Relaxed structures from a DFT study of the gas-phase abstraction Si2H6 + Br → SiH3SiH2 + HBr

They can include metastable forms and fragments. Learned potentials proposed many of the starting structures.

A free molecule (5 H and 2 Si atoms, doublet), relaxed in ωB97X-D3(BJ):
7
pbc="F F F"
Si 0.045 1.358 0.237
H -0.934 1.749 1.288
H 1.413 1.782 0.642
Si -0.103 -0.858 -0.421
H 0.212 -1.803 0.687
H 0.853 -1.097 -1.534
H -1.484 -1.132 -0.898
